Relaxed structures: Pbam PbZrO3(100) on Pnnm In4Se3(010)

1 cell of PbZrO3(100) on 2 of In4Se3(010), with [001] along [001]; the film is strained by +4.8% and −0.3% in the plane and −1.7% along its normal. The learned potential PET-MAD placed the film on the substrate, for up to three pairs of terminations. DFT then relaxed up to 6 Å on each side of the interface, with the rest of the substrate held and the rest of the film rigid, and the same atoms of each slab alone.

The interface (48 In, 84 O, 28 Pb, 36 Se and 28 Zr atoms), relaxed in r2SCAN+rVV10:
224
Lattice="8.1703 0 0 0 12.3722 0 0 0 60.48" pbc="T T F"
Se 4.082 8.149 6.516
Se 8.167 8.149 6.516
In 4.083 11.017 6.883
In 8.169 11.017 6.883
In 2.038 7.889 8.145
In 6.123 7.889 8.145
Se 2.042 10.443 9.189
Se 6.128 10.443 9.189
In 2.05 6.507 10.557
In 6.135 6.507 10.557
Se 2.051 1.744 11.041
Se 6.136 1.744 11.041
In -0.001 10.434 11.018
In 4.084 10.434 11.018
Se 0.005 7.881 11.804
Se 4.09 7.881 11.804
In 2.04 4.151 12.09
In 6.125 4.151 12.09
In 0.011 0.523 12.338
In 4.096 0.523 12.338
Se 0 4.319 13.844
Se 4.085 4.319 13.844
In 2.043 7.49 14.201
In 6.128 7.49 14.201
Se 2.043 10.444 14.209
Se 6.128 10.444 14.209
In 0 1.779 14.806
In 4.085 1.779 14.806
In 0 10.593 15.879
In 4.085 10.593 15.879
Se 2.043 1.928 16.477
Se 6.128 1.928 16.477
In 2.043 4.882 16.485
In 6.128 4.882 16.485
Se 0 8.053 16.842
Se 4.085 8.053 16.842
In 0 12.056 18.233
In 4.085 12.056 18.233
In 2.043 8.176 18.599
In 6.128 8.176 18.599
Se 0 4.465 18.872
Se 4.085 4.465 18.872
Se 2.043 10.651 19.536
Se 6.128 10.651 19.536
In 0 1.99 19.809
In 4.085 1.99 19.809
In 2.043 5.87 20.175
In 6.128 5.87 20.175
Se 2.043 1.867 21.566
Se 6.128 1.867 21.566
Se 0 8.114 21.931
Se 4.085 8.114 21.931
In 0 11.068 21.923
In 4.085 11.068 21.923
In 2.043 4.407 22.529
In 6.128 4.407 22.529
In 2.043 7.965 23.602
In 6.128 7.965 23.602
In 0 1.304 24.207
In 4.085 1.304 24.207
Se 0 4.258 24.2
Se 4.085 4.258 24.2
Se 2.043 10.506 24.564
Se 6.128 10.506 24.564
In 2.049 6.711 26.094
In 6.131 6.706 26.092
In 0.001 10.335 26.294
In 4.086 10.332 26.29
Se 2.05 1.843 26.609
Se 6.139 1.833 26.611
Se 0.003 7.984 27.398
Se 4.091 7.985 27.399
In 2.061 4.367 27.614
In 6.141 4.354 27.603
In 0.011 0.383 27.727
In 4.091 0.377 27.712
Se 0.01 4.391 29.36
Se 4.108 4.356 29.369
In 0.072 1.847 30.076
In 4.097 1.798 30.074
Se 2.085 1.896 31.798
Se 6.164 1.863 31.758
In 1.907 4.766 32.719
O 0.035 11.602 33.043
In 5.279 4.216 33.081
O 4.122 11.727 33.077
Pb 0.041 9.226 33.493
Zr 2.126 11.991 33.472
Zr 6.121 11.981 33.478
Pb 4.122 8.73 33.606
O 6.22 10.149 34.369
O 2.019 10.153 34.37
O 1.672 4.043 34.832
O 6.593 3.952 34.77
O 2.629 7.41 34.786
O 5.591 7.404 34.801
O 6.105 0.831 34.949
O 2.143 0.83 34.951
Pb 8.168 5.254 35.847
Pb 4.075 5.981 35.79
O 0.035 8.748 35.805
Zr 2.113 2.549 36.117
O 4.119 9.309 36.112
Zr 6.164 2.517 36.165
Zr 2.081 8.784 36.239
Zr 6.159 8.774 36.24
O 4.137 2.895 36.324
O 0.053 2.146 36.55
Pb 4.127 11.702 36.518
Pb 0.046 11.873 36.454
O 1.906 10.562 37.393
O 6.34 10.562 37.391
O 2.286 7.28 37.624
O 5.972 7.286 37.64
O 1.7 4.128 37.687
O 6.578 4.137 37.663
O 2.435 1.149 37.761
O 5.816 1.134 37.759
Pb 4.114 2.411 38.822
Pb 0.076 2.677 38.81
O 0.043 12.181 38.799
O 4.128 11.525 38.92
Zr 2.087 5.708 38.991
Zr 6.168 5.708 38.991
Zr 2.087 11.893 39.148
Zr 6.168 11.892 39.147
O 4.128 5.339 39.224
O 0.043 6.044 39.345
Pb 0.044 8.915 39.321
Pb 4.127 8.703 39.361
O 1.81 10.221 40.348
O 6.447 10.22 40.348
O 2.273 1.062 40.515
O 5.981 1.062 40.515
O 2.49 7.247 40.517
O 5.766 7.247 40.516
O 1.807 4.27 40.676
O 6.45 4.271 40.677
Pb 0.041 5.578 41.708
Pb 4.129 5.795 41.671
O 0.043 8.454 41.685
O 4.128 9.159 41.804
Zr 2.087 2.604 41.883
Zr 6.169 2.603 41.883
Zr 2.086 8.79 42.038
Zr 6.169 8.791 42.038
O 4.128 2.971 42.113
O 0.043 2.267 42.239
Pb 0.042 11.772 42.216
Pb 4.127 11.983 42.249
O 1.809 10.461 43.24
O 6.447 10.461 43.24
O 2.489 1.061 43.405
O 5.767 1.06 43.404
O 5.982 7.249 43.407
O 2.276 7.251 43.408
O 1.809 4.04 43.569
O 6.446 4.037 43.57
Pb 4.127 2.519 44.562
Pb 0.044 2.735 44.601
O 0.042 12.228 44.573
O 4.128 11.525 44.703
Zr 2.087 5.708 44.774
Zr 6.168 5.708 44.774
Zr 2.087 11.893 44.93
Zr 6.168 11.892 44.93
O 4.128 5.339 45.007
O 0.043 6.044 45.127
Pb 4.127 8.703 45.143
Pb 0.044 8.915 45.104
O 1.81 10.221 46.131
O 6.447 10.22 46.131
O 2.273 1.062 46.298
O 5.981 1.062 46.298
O 2.49 7.247 46.299
O 5.766 7.247 46.299
O 1.807 4.27 46.459
O 6.45 4.271 46.46
Pb 0.041 5.578 47.491
Pb 4.129 5.795 47.454
O 0.043 8.454 47.468
O 4.128 9.159 47.586
Zr 2.087 2.604 47.666
Zr 6.169 2.603 47.666
Zr 2.086 8.79 47.821
Zr 6.169 8.791 47.82
O 4.128 2.971 47.896
O 0.043 2.267 48.022
Pb 0.042 11.772 47.998
Pb 4.127 11.983 48.032
O 1.844 10.496 48.947
O 5.75 1.073 49.148
O 6.033 7.2 49.149
O 6.519 10.38 49.095
O 2.491 1.069 49.159
O 1.861 4.013 49.343
O 2.304 7.332 49.312
O 6.425 3.967 49.371
Pb 4.151 2.475 50.286
Pb 0.04 2.645 50.341
O 0.04 12.296 50.257
Zr 6.147 5.71 50.477
O 4.104 11.568 50.462
Zr 2.104 5.671 50.568
Zr 2.043 11.884 50.708
O 4.163 5.272 50.787
Zr 6.157 11.844 50.755
O 0.066 5.743 50.912
Pb 3.5 8.812 51.166
Pb 7.916 9.004 51.176
O 1.766 10.146 51.709
O 6.107 1.117 52.028
O 6.548 10.421 52.006
O 2.147 1.074 52.063
O 2.512 7 52.173
O 2.007 4.199 52.314
O 6.077 6.794 52.261
O 6.37 4.126 52.372
Pb 4.154 5.73 53.121
Pb 7.941 5.672 53.135
Zr 2.097 2.541 53.316
Zr 6.202 2.469 53.369
O 0.077 2.533 53.941
O 4.147 2.635 53.883

The strained slab of Pbam PbZrO3(100) alone (84 O, 28 Pb and 28 Zr atoms), relaxed in r2SCAN+rVV10:
140
Lattice="8.1703 0 0 0 12.3722 0 0 0 34.56" pbc="T T F"
O 0.023 12.014 6.732
O 4.125 11.942 6.819
Zr 2.07 12.111 7.332
Zr 6.173 12.013 7.375
Pb 0.29 9.025 7.531
Pb 4.085 8.823 7.562
Pb 0.111 5.516 8.222
O 2.204 7.784 8.372
O 6.301 10.354 8.384
O 1.88 10.471 8.363
O 5.699 7.521 8.501
O 6.141 1.112 8.612
O 2.122 1.096 8.655
O 1.595 4.121 8.71
O 6.495 4.394 8.958
Pb 4.739 5.765 9.61
O 0.01 8.714 9.728
O 4.088 9.254 9.883
Zr 6.211 2.637 10.018
Zr 2.052 2.721 10.003
Zr 6.15 8.852 10.121
O 4.136 2.933 10.204
Zr 2.097 8.782 10.2
Pb 0.066 11.918 10.37
Pb 4.084 12.065 10.412
O 0.03 2.214 10.467
O 5.923 7.161 11.349
O 1.793 10.51 11.326
O 6.407 10.475 11.349
O 2.458 1.025 11.497
O 5.772 1.048 11.493
O 2.258 7.299 11.527
O 1.867 3.994 11.731
O 6.327 3.987 11.755
Pb 4.128 2.623 12.627
Pb 0.044 2.72 12.744
O 0.028 12.256 12.693
O 4.117 11.539 12.796
Zr 2.076 5.722 12.868
Zr 6.157 5.721 12.867
Zr 2.077 11.906 13.024
Zr 6.157 11.905 13.024
O 4.117 5.353 13.101
O 0.032 6.057 13.221
Pb 4.116 8.717 13.237
Pb 0.033 8.928 13.197
O 1.8 10.235 14.224
O 6.436 10.234 14.225
O 2.263 1.076 14.392
O 5.971 1.075 14.391
O 2.479 7.261 14.393
O 5.756 7.261 14.392
O 1.796 4.284 14.552
O 6.439 4.285 14.553
Pb 4.118 5.808 15.547
Pb 0.03 5.591 15.584
O 0.033 8.468 15.561
O 4.117 9.172 15.68
Zr 2.076 2.617 15.759
Zr 6.158 2.616 15.76
Zr 2.076 8.804 15.914
Zr 6.159 8.805 15.914
O 4.117 2.984 15.989
O 0.032 2.281 16.115
Pb 0.031 11.786 16.092
Pb 4.116 11.996 16.126
O 1.798 10.475 17.117
O 6.436 10.475 17.116
O 2.479 1.075 17.281
O 5.756 1.073 17.28
O 2.266 7.264 17.285
O 5.972 7.263 17.283
O 1.798 4.053 17.445
O 6.435 4.051 17.447
Pb 4.117 2.532 18.438
O 0.032 12.242 18.45
Pb 0.033 2.748 18.477
O 4.117 11.539 18.579
Zr 2.076 5.722 18.65
Zr 6.157 5.721 18.65
Zr 2.077 11.906 18.807
Zr 6.157 11.905 18.806
O 4.117 5.353 18.883
O 0.032 6.057 19.004
Pb 4.116 8.717 19.02
Pb 0.033 8.928 18.98
O 1.8 10.235 20.007
O 6.436 10.234 20.007
O 2.263 1.076 20.174
O 5.971 1.075 20.174
O 2.479 7.261 20.175
O 5.756 7.261 20.175
O 1.796 4.284 20.335
O 6.439 4.285 20.336
Pb 4.118 5.808 21.33
O 0.033 8.468 21.344
Pb 0.03 5.591 21.367
Zr 2.076 2.617 21.542
Zr 6.158 2.616 21.542
O 4.117 9.172 21.463
Zr 2.076 8.804 21.697
Zr 6.159 8.805 21.697
O 4.117 2.984 21.772
O 0.032 2.281 21.898
Pb 0.031 11.786 21.875
Pb 4.116 11.996 21.908
O 1.834 10.509 22.823
O 2.48 1.083 23.035
O 5.739 1.087 23.024
O 6.023 7.214 23.026
O 6.509 10.393 22.971
O 1.851 4.026 23.219
O 6.415 3.98 23.247
O 2.293 7.346 23.189
O 0.029 12.31 24.133
Pb 4.14 2.488 24.162
Pb 0.029 2.658 24.217
O 4.094 11.582 24.338
Zr 2.094 5.684 24.445
Zr 6.136 5.724 24.353
Zr 2.033 11.897 24.584
Zr 6.147 11.857 24.631
O 4.153 5.286 24.664
O 0.055 5.757 24.789
Pb 3.489 8.825 25.042
Pb 7.905 9.018 25.052
O 1.755 10.16 25.585
O 2.136 1.088 25.939
O 6.096 1.131 25.904
O 6.537 10.434 25.882
O 2.501 7.013 26.049
O 6.066 6.807 26.138
O 6.359 4.139 26.248
O 1.996 4.212 26.19
Pb 4.143 5.744 26.997
Pb 7.93 5.685 27.011
Zr 6.191 2.483 27.245
Zr 2.087 2.554 27.192
O 0.066 2.547 27.817
O 4.136 2.649 27.76

The interface (48 In, 84 O, 28 Pb, 36 Se and 28 Zr atoms), relaxed in r2SCAN+rVV10:
224
Lattice="8.1703 0 0 0 12.3722 0 0 0 61.44" pbc="T T F"
Se 4.082 8.149 6.862
Se 8.167 8.149 6.862
In 4.083 11.017 7.229
In 8.169 11.017 7.229
In 2.038 7.889 8.491
In 6.123 7.889 8.491
Se 2.042 10.443 9.535
Se 6.128 10.443 9.535
In 2.05 6.507 10.903
In 6.135 6.507 10.903
Se 2.051 1.744 11.388
Se 6.136 1.744 11.388
In -0.001 10.434 11.364
In 4.084 10.434 11.364
Se 0.005 7.881 12.151
Se 4.09 7.881 12.151
In 2.04 4.151 12.437
In 6.125 4.151 12.437
In 0.011 0.523 12.685
In 4.096 0.523 12.685
Se 0 4.319 14.191
Se 4.085 4.319 14.191
In 2.043 7.49 14.547
In 6.128 7.49 14.547
Se 2.043 10.444 14.555
Se 6.128 10.444 14.555
In 0 1.779 15.153
In 4.085 1.779 15.153
In 0 10.593 16.226
In 4.085 10.593 16.226
Se 2.043 1.928 16.824
Se 6.128 1.928 16.824
In 2.043 4.882 16.832
In 6.128 4.882 16.832
Se 0 8.053 17.188
Se 4.085 8.053 17.188
In 0 12.056 18.58
In 4.085 12.056 18.58
In 2.043 8.176 18.945
In 6.128 8.176 18.945
Se 0 4.465 19.218
Se 4.085 4.465 19.218
Se 2.043 10.651 19.883
Se 6.128 10.651 19.883
In 0 1.99 20.156
In 4.085 1.99 20.156
In 2.043 5.87 20.521
In 6.128 5.87 20.521
Se 2.043 1.867 21.913
Se 6.128 1.867 21.913
Se 0 8.114 22.277
Se 4.085 8.114 22.277
In 0 11.068 22.269
In 4.085 11.068 22.269
In 2.043 4.407 22.875
In 6.128 4.407 22.875
In 2.043 7.965 23.948
In 6.128 7.965 23.948
Se 0 4.258 24.546
Se 4.085 4.258 24.546
In 0 1.304 24.554
In 4.085 1.304 24.554
Se 2.043 10.506 24.91
Se 6.128 10.506 24.91
In 2.036 6.699 26.439
In 6.13 6.709 26.441
In 4.085 10.32 26.633
In 8.168 10.334 26.641
Se 6.122 1.878 26.921
Se 2.019 1.837 26.998
Se 0 7.989 27.744
Se 4.081 7.981 27.744
In 4.108 0.381 28.023
In 2.024 4.369 27.992
In 6.126 4.382 27.989
In 8.113 0.387 28.062
Se 4.076 4.387 29.739
Se 8.158 4.366 29.756
In 4.088 1.824 30.368
In 8.134 1.813 30.444
Se 2.071 1.73 32.061
Se 6.032 1.918 32.19
In 2.083 5.789 33.748
O 4.114 11.859 33.674
O 0.021 12.082 33.811
In 4.831 4.002 33.974
Zr 2.1 12.123 34.093
Zr 6.138 12.142 34.112
Pb 4.161 9.032 34.17
Pb 0.126 2.619 34.266
O 2.209 10.392 35.198
O 6.019 10.42 35.208
O 6.59 4.076 35.327
O 2.028 1.202 35.383
O 6.162 1.166 35.433
O 1.54 4.236 35.406
O 2.64 7.538 35.415
O 5.522 7.652 35.461
O 4.128 3.041 36.56
Pb 8.062 5.466 36.574
Pb 4.156 6.298 36.663
Zr 2.029 9.031 36.736
Zr 6.209 9.065 36.748
O 0.037 2.417 36.939
Zr 2.15 2.843 36.888
Zr 6.101 2.752 36.921
O 0.033 8.65 36.967
Pb 0.096 0.049 37.109
Pb 4.105 12.112 37.098
O 4.101 9.459 37.152
O 2.316 1.112 38.12
O 5.881 1.1 38.157
O 1.818 4.388 38.246
O 6.435 4.402 38.21
O 2.451 7.489 38.314
O 5.793 7.486 38.319
O 1.729 10.516 38.288
O 6.488 10.515 38.312
Pb 4.113 8.987 39.419
Pb 0.031 9.236 39.416
O 4.109 11.737 39.465
O 0.032 0.091 39.561
Zr 2.072 5.909 39.633
Zr 6.161 5.908 39.633
Zr 2.071 12.096 39.789
Zr 6.162 12.095 39.789
O 0.032 6.277 39.866
Pb 4.118 2.701 39.963
Pb 0.031 2.913 40.002
O 4.117 5.573 39.986
O 2.351 1.396 40.99
O 5.884 1.395 40.989
O 1.67 4.369 41.157
O 6.564 4.369 41.158
O 1.885 10.554 41.157
O 6.347 10.554 41.157
O 2.353 7.345 41.319
O 5.881 7.346 41.318
O 4.117 3.162 42.327
Pb 0.033 5.822 42.312
Pb 4.115 6.039 42.349
O 0.032 2.458 42.445
Zr 2.072 9.013 42.525
Zr 6.161 9.012 42.525
Zr 2.073 2.825 42.679
Zr 6.16 2.826 42.679
O 0.032 8.646 42.754
O 4.117 9.349 42.88
Pb 0.03 12.006 42.891
Pb 4.116 12.216 42.857
O 2.35 1.155 43.881
O 5.883 1.155 43.882
O 1.886 4.367 44.048
O 6.351 4.366 44.05
O 1.671 10.556 44.045
O 6.563 10.555 44.046
O 2.349 7.579 44.212
O 5.883 7.577 44.211
Pb 4.118 8.882 45.242
Pb 0.031 9.097 45.203
O 4.116 11.76 45.215
O 0.032 0.091 45.344
Zr 2.072 5.909 45.415
Zr 6.161 5.908 45.416
O 0.032 6.277 45.649
Zr 2.071 12.096 45.571
Zr 6.162 12.095 45.572
Pb 4.118 2.701 45.745
Pb 0.031 2.913 45.785
O 4.117 5.573 45.769
O 2.351 1.396 46.773
O 5.884 1.395 46.772
O 1.67 4.369 46.94
O 6.564 4.369 46.941
O 1.885 10.554 46.939
O 6.347 10.554 46.939
O 2.353 7.345 47.101
O 5.881 7.346 47.1
O 4.117 3.162 48.109
Pb 0.033 5.822 48.095
Pb 4.115 6.039 48.132
O 0.032 2.458 48.228
Zr 2.072 9.013 48.308
Zr 6.161 9.012 48.307
Zr 2.073 2.825 48.462
Zr 6.16 2.826 48.462
O 0.032 8.646 48.537
Pb 4.116 12.216 48.64
O 4.117 9.349 48.663
Pb 0.03 12.006 48.674
O 1.716 10.653 49.724
O 6.516 10.653 49.722
O 2.459 1.259 49.797
O 5.775 1.258 49.795
O 1.847 4.314 49.866
O 6.392 4.31 49.87
O 2.277 7.719 50.022
O 5.956 7.719 50.025
O 0.031 6.37 50.929
Pb 0.031 8.658 50.927
O 4.115 11.599 50.897
Pb 4.116 8.876 50.981
O 0.03 0.083 51.114
Zr 2.101 5.907 51.218
Zr 6.131 5.906 51.22
O 4.117 5.859 51.274
Zr 2.037 12.019 51.281
Zr 6.194 12.017 51.281
Pb 4.113 2.462 51.545
Pb 0.027 3.193 51.573
O 2.699 1.041 52.67
O 5.528 1.038 52.667
O 1.456 4.607 52.672
O 6.775 4.605 52.675
O 2.114 10.577 52.803
O 6.121 10.57 52.796
O 1.903 7.411 52.867
O 6.335 7.407 52.871
Pb 0.031 5.834 53.901
Zr 2.06 8.999 53.946
Zr 6.182 8.998 53.947
Pb 4.114 12.258 53.919
O 4.12 9.044 54.488
O 0.034 9.009 54.563

The strained slab of Pbam PbZrO3(100) alone (84 O, 28 Pb and 28 Zr atoms), relaxed in r2SCAN+rVV10:
140
Lattice="8.1703 0 0 0 12.3722 0 0 0 34.56" pbc="T T F"
O 0.026 12.077 6.759
O 4.111 12.061 6.837
Pb 4.106 8.878 7.449
Zr 2.049 12.091 7.377
Zr 6.173 12.092 7.377
Pb 0.023 2.867 7.454
O 1.874 1.299 8.467
O 6.346 1.301 8.465
O 2.124 10.533 8.541
O 6.099 10.537 8.544
O 1.448 4.106 8.662
O 6.769 4.107 8.663
O 2.693 7.704 8.668
O 5.522 7.707 8.667
Pb 0.025 5.511 9.791
Pb 4.11 6.298 9.857
O 4.109 2.845 10.048
Zr 2.097 2.822 10.113
Zr 6.121 2.822 10.113
Zr 2.015 9.065 10.055
Zr 6.203 9.066 10.054
O 0.024 8.661 10.227
Pb 4.109 12.213 10.335
Pb 0.023 0.083 10.39
O 0.024 2.359 10.371
O 4.109 9.531 10.399
O 2.259 0.997 11.298
O 5.959 0.995 11.296
O 1.82 4.406 11.465
O 6.397 4.405 11.465
O 2.474 7.465 11.511
O 5.744 7.464 11.511
O 1.737 10.445 11.629
O 6.481 10.444 11.629
Pb 4.11 9.046 12.662
Pb 0.024 9.227 12.738
O 4.109 11.76 12.684
O 0.024 0.093 12.797
Zr 2.064 5.911 12.868
Zr 6.153 5.91 12.868
Zr 2.064 12.099 13.024
Zr 6.154 12.098 13.025
O 0.024 6.28 13.101
Pb 4.11 2.704 13.198
Pb 0.023 2.915 13.238
O 4.109 5.575 13.222
O 2.343 1.398 14.225
O 5.877 1.398 14.225
O 1.663 4.371 14.393
O 6.556 4.372 14.393
O 1.877 10.557 14.392
O 6.34 10.556 14.392
O 2.346 7.347 14.554
O 5.873 7.348 14.553
Pb 0.025 5.824 15.548
O 4.11 3.165 15.562
Pb 4.107 6.041 15.585
O 0.024 2.46 15.68
Zr 2.065 9.016 15.76
Zr 6.154 9.015 15.76
Zr 2.065 2.827 15.915
Zr 6.153 2.828 15.915
O 0.024 8.648 15.99
O 4.109 9.351 16.116
Pb 0.023 12.008 16.126
Pb 4.108 12.218 16.092
O 2.343 1.157 17.117
O 5.875 1.157 17.117
O 1.878 4.37 17.283
O 6.343 4.368 17.285
O 1.663 10.559 17.281
O 6.556 10.558 17.281
O 2.342 7.581 17.447
O 5.875 7.579 17.446
Pb 0.024 9.1 18.438
Pb 4.11 8.884 18.478
O 4.109 11.763 18.45
O 0.024 0.093 18.579
Zr 2.064 5.911 18.651
Zr 6.153 5.91 18.651
Zr 2.064 12.099 18.807
Zr 6.154 12.098 18.807
O 0.024 6.28 18.884
Pb 4.11 2.704 18.981
Pb 0.023 2.915 19.02
O 4.109 5.575 19.004
O 2.343 1.398 20.008
O 5.877 1.398 20.007
O 1.663 4.371 20.176
O 6.556 4.372 20.176
O 1.877 10.557 20.175
O 6.34 10.556 20.175
O 2.346 7.347 20.337
O 5.873 7.348 20.335
O 4.11 3.165 21.345
Pb 0.025 5.824 21.33
Pb 4.107 6.041 21.367
O 0.024 2.46 21.463
Zr 2.065 9.016 21.543
Zr 6.154 9.015 21.543
Zr 2.065 2.827 21.697
Zr 6.153 2.828 21.698
O 0.024 8.648 21.772
O 4.109 9.351 21.898
Pb 0.023 12.008 21.909
Pb 4.108 12.218 21.875
O 2.451 1.261 23.032
O 5.767 1.26 23.031
O 1.709 10.655 22.959
O 6.508 10.656 22.957
O 1.839 4.316 23.101
O 6.385 4.312 23.106
O 2.27 7.721 23.257
O 5.949 7.721 23.26
O 4.107 11.601 24.132
O 0.024 6.372 24.165
Pb 0.023 8.66 24.162
Pb 4.108 8.879 24.216
O 0.023 0.085 24.349
Zr 2.094 5.909 24.453
O 4.109 5.861 24.51
Zr 6.124 5.909 24.455
Zr 2.03 12.021 24.517
Zr 6.187 12.019 24.516
Pb 4.105 2.465 24.781
Pb 0.019 3.195 24.808
O 2.692 1.043 25.906
O 5.521 1.041 25.903
O 1.448 4.609 25.907
O 6.768 4.607 25.911
O 2.107 10.579 26.038
O 6.114 10.573 26.031
O 1.896 7.413 26.102
O 6.328 7.409 26.106
Pb 0.024 5.836 27.136
Zr 2.052 9.001 27.181
Zr 6.175 9.001 27.182
Pb 4.106 12.26 27.154
O 4.112 9.046 27.723
O 0.026 9.011 27.799
